Relaxed point defects in CTa5N4 (P-6m2)

Each is one defect in a periodic cell, named by the atoms that it adds and removes. Nearby atoms may have rearranged, and its site needn't be the most stable one. Unless it was free, the lattice is the bulk crystal's, which may come from another functional.

Cu in place of one Ta atom (C9CuN36Ta44, net moment 1.5 μB), relaxed in r2SCAN:
90
Lattice="-8.873 0 0 4.4365 -7.6842 0 0 0 14.3898" pbc="T T T"
C -1.485 -5.98 0.024
C 1.491 -5.98 0.024
C -5.923 -3.42 0.014
C -2.944 -3.42 0.014
C 0.003 -3.403 0.024
C -4.434 -0.84 0.014
Cu -4.433 -7.683 1.16
Ta -5.881 -5.115 1.424
Ta -2.986 -5.115 1.424
Ta 0.003 -5.121 1.428
Ta -4.434 -2.56 1.437
Ta -7.37 -2.536 1.425
Ta -1.497 -2.536 1.424
Ta -5.923 -0.028 1.424
Ta -2.944 -0.028 1.424
N -1.485 -5.98 2.907
N 1.491 -5.981 2.907
N -5.914 -3.414 2.919
N -2.954 -3.414 2.919
N 0.003 -3.403 2.907
N -4.434 -0.851 2.919
N -4.434 -5.864 2.96
N -7.295 -0.908 2.96
N -1.572 -0.908 2.96
Ta -4.434 -7.683 4.209
Ta -5.909 -5.117 4.319
Ta -2.959 -5.116 4.319
Ta 0.003 -5.121 4.315
Ta -7.385 -2.559 4.319
Ta -4.434 -2.56 4.326
Ta -1.482 -2.559 4.319
Ta -5.91 -0.004 4.319
Ta -2.957 -0.004 4.319
N -4.434 -5.985 5.745
N -7.4 -0.848 5.745
N -1.468 -0.848 5.745
N -1.475 -5.974 5.767
N 1.48 -5.974 5.767
N -5.913 -3.414 5.767
N -2.954 -3.414 5.767
N 0.003 -3.415 5.767
N -4.434 -0.852 5.767
Ta -4.434 -7.683 7.172
Ta -1.478 -7.682 7.195
Ta 1.483 -7.682 7.195
Ta -5.913 -5.123 7.195
Ta -2.955 -5.123 7.195
Ta 0.003 -5.121 7.197
Ta -7.393 -2.559 7.195
Ta -4.434 -2.56 7.2
Ta -1.475 -2.559 7.195
N -4.434 -5.978 8.627
N -1.475 -5.975 8.633
N 1.481 -5.975 8.633
N -5.913 -3.414 8.633
N -2.955 -3.414 8.633
N 0.003 -3.414 8.633
N -7.394 -0.851 8.627
N -4.434 -0.852 8.633
N -1.473 -0.851 8.627
Ta -4.434 -7.683 10.075
Ta -1.477 -7.683 10.077
Ta 1.482 -7.683 10.077
Ta -5.912 -5.122 10.077
Ta -2.955 -5.122 10.077
Ta 0.003 -5.121 10.077
Ta -7.392 -2.559 10.077
Ta -4.434 -2.56 10.079
Ta -1.476 -2.559 10.077
N -4.434 -5.985 11.488
N -1.475 -5.975 11.478
N 1.481 -5.975 11.478
N -5.91 -3.412 11.487
N -2.958 -3.412 11.487
N 0.003 -3.415 11.478
N -4.434 -0.855 11.487
N -7.4 -0.847 11.488
N -1.468 -0.847 11.488
Ta -4.434 -7.683 12.976
Ta -1.478 -7.669 12.975
Ta 1.483 -7.669 12.975
Ta -2.944 -5.13 12.975
Ta 0.003 -5.121 12.981
Ta 2.949 -5.13 12.975
Ta -4.434 -2.56 12.982
Ta -1.463 -2.565 12.975
Ta 1.469 -2.565 12.975
C -4.434 -5.895 14.383
C -7.322 -0.892 14.383
C -1.545 -0.892 14.383

Cu in place of one C atom (C8CuN36Ta45), relaxed in r2SCAN:
90
Lattice="-8.873 0 0 4.4365 -7.6842 0 0 0 14.3898" pbc="T T T"
Cu -4.437 -5.977 0
C -1.491 -5.955 0
C 1.491 -5.955 0
C -5.928 -3.436 0
C -2.945 -3.436 0
C 0 -3.415 0
C -7.419 -0.854 0
C -4.437 -0.854 0
C -1.454 -0.854 0
Ta -1.483 -7.682 1.419
Ta 1.483 -7.682 1.419
Ta 0 -5.118 1.422
Ta -4.437 -2.567 1.419
Ta -1.475 -2.564 1.422
Ta 1.475 -2.564 1.422
Ta -2.868 -5.071 1.521
Ta 2.868 -5.071 1.521
Ta 0 -0.103 1.521
N -1.468 -5.976 2.936
N 1.468 -5.976 2.936
N -5.921 -3.406 2.936
N -2.952 -3.406 2.936
N 0 -3.415 2.931
N -7.39 -0.863 2.936
N -4.437 -0.854 2.911
N -1.483 -0.863 2.936
N -4.437 -5.977 2.97
Ta -4.437 -7.68 4.345
Ta -5.912 -5.125 4.345
Ta -2.961 -5.125 4.345
Ta 0 -5.123 4.329
Ta -4.437 -2.557 4.327
Ta -1.479 -2.561 4.329
Ta 1.479 -2.561 4.329
Ta -5.912 -0.002 4.327
Ta -2.961 -0.002 4.327
N -4.437 -5.977 5.778
N -1.476 -5.979 5.768
N 1.476 -5.979 5.768
N -5.915 -3.412 5.768
N -2.958 -3.412 5.768
N 0 -3.415 5.766
N -7.391 -0.855 5.768
N -4.437 -0.854 5.765
N -1.482 -0.855 5.768
Ta -2.956 -5.122 7.195
Ta 0 -5.123 7.195
Ta 2.956 -5.122 7.195
Ta -4.437 -2.56 7.195
Ta -1.479 -2.561 7.195
Ta 1.479 -2.561 7.195
Ta -5.914 -0.001 7.195
Ta -2.959 -0.001 7.195
Ta 0 -0.002 7.195
N -4.437 -5.977 8.612
N -1.476 -5.979 8.622
N 1.476 -5.979 8.622
N -5.915 -3.412 8.622
N -2.958 -3.412 8.622
N 0 -3.415 8.624
N -7.391 -0.855 8.622
N -4.437 -0.854 8.625
N -1.482 -0.855 8.622
Ta -4.437 -7.68 10.045
Ta -5.912 -5.125 10.045
Ta -2.961 -5.125 10.045
Ta 0 -5.123 10.061
Ta -4.437 -2.557 10.063
Ta -1.479 -2.561 10.061
Ta 1.479 -2.561 10.061
Ta -5.912 -0.002 10.063
Ta -2.961 -0.002 10.063
N -4.437 -5.977 11.419
N -1.468 -5.976 11.454
N 1.468 -5.976 11.454
N -5.921 -3.406 11.454
N -2.952 -3.406 11.454
N 0 -3.415 11.458
N -7.39 -0.863 11.454
N -4.437 -0.854 11.478
N -1.483 -0.863 11.454
Ta -2.868 -5.071 12.868
Ta 2.868 -5.071 12.868
Ta 0 -0.103 12.868
Ta -1.483 -7.682 12.97
Ta 1.483 -7.682 12.97
Ta 0 -5.118 12.968
Ta -4.437 -2.567 12.97
Ta -1.475 -2.564 12.968
Ta 1.475 -2.564 12.968

Cu in place of one N atom (C9CuN35Ta45), relaxed in r2SCAN:
90
Lattice="-8.873 0 0 4.4365 -7.6842 0 0 0 14.3898" pbc="T T T"
C -4.437 -0.854 0.01
Ta -2.841 -5.056 1.331
Ta 2.841 -5.056 1.331
Ta 0 -0.134 1.331
Ta 0 -5.112 1.424
Ta -4.437 -2.56 1.427
Ta -1.47 -2.567 1.424
Ta 1.47 -2.567 1.424
Ta -5.914 -0.001 1.427
Ta -2.959 -0.001 1.427
Cu -4.437 -5.977 2.787
N -1.454 -5.952 2.924
N 1.454 -5.952 2.924
N -5.949 -3.406 2.924
N -2.924 -3.406 2.924
N 0 -3.415 2.924
N -7.404 -0.888 2.924
N -4.437 -0.854 2.922
N -1.47 -0.888 2.924
Ta -1.482 -7.683 4.321
Ta 1.482 -7.683 4.321
Ta 0 -5.123 4.325
Ta -4.437 -2.565 4.321
Ta -1.479 -2.562 4.325
Ta 1.479 -2.562 4.325
Ta -2.889 -5.083 4.378
Ta 2.889 -5.083 4.378
Ta 0 -0.08 4.378
N -4.437 -5.977 5.804
N -1.466 -5.981 5.784
N 1.466 -5.981 5.784
N -5.918 -3.402 5.784
N -2.955 -3.402 5.784
N 0 -3.415 5.784
N -7.384 -0.863 5.784
N -4.437 -0.854 5.763
N -1.489 -0.863 5.784
Ta -4.437 -7.68 7.213
Ta -5.912 -5.125 7.213
Ta -2.961 -5.125 7.213
Ta 0 -5.124 7.208
Ta -4.437 -2.558 7.206
Ta -1.479 -2.561 7.208
Ta 1.479 -2.561 7.208
Ta -5.912 -0.002 7.206
Ta -2.961 -0.002 7.206
N -4.437 -5.977 8.64
N -1.477 -5.977 8.635
N 1.477 -5.977 8.635
N -5.916 -3.414 8.635
N -2.957 -3.414 8.635
N 0 -3.415 8.635
N -7.393 -0.855 8.635
N -4.437 -0.854 8.632
N -1.48 -0.855 8.635
Ta -2.956 -5.122 10.074
Ta 0 -5.123 10.075
Ta 2.956 -5.122 10.074
Ta -4.437 -2.561 10.073
Ta -1.479 -2.562 10.075
Ta 1.479 -2.562 10.075
Ta -5.915 0 10.073
Ta -2.958 0 10.073
Ta 0 -0.001 10.074
N -4.437 -5.977 11.469
N -1.476 -5.979 11.473
N 1.476 -5.979 11.473
N -5.914 -3.412 11.473
N -2.959 -3.412 11.473
N 0 -3.415 11.475
N -7.391 -0.855 11.473
N -4.437 -0.854 11.475
N -1.483 -0.855 11.473
Ta -4.437 -7.675 12.95
Ta -5.907 -5.128 12.95
Ta -2.966 -5.128 12.95
Ta 0 -5.127 12.963
Ta -7.391 -2.559 12.963
Ta -4.437 -2.557 12.957
Ta -1.482 -2.559 12.963
Ta -5.911 -0.002 12.957
Ta -2.962 -0.002 12.957
C -4.437 -5.977 14.373
C -1.459 -5.985 14.362
C 1.459 -5.985 14.362
C -5.918 -3.394 14.362
C -2.955 -3.394 14.362
C 0 -3.415 14.369
C -7.377 -0.867 14.362
C -1.496 -0.867 14.362
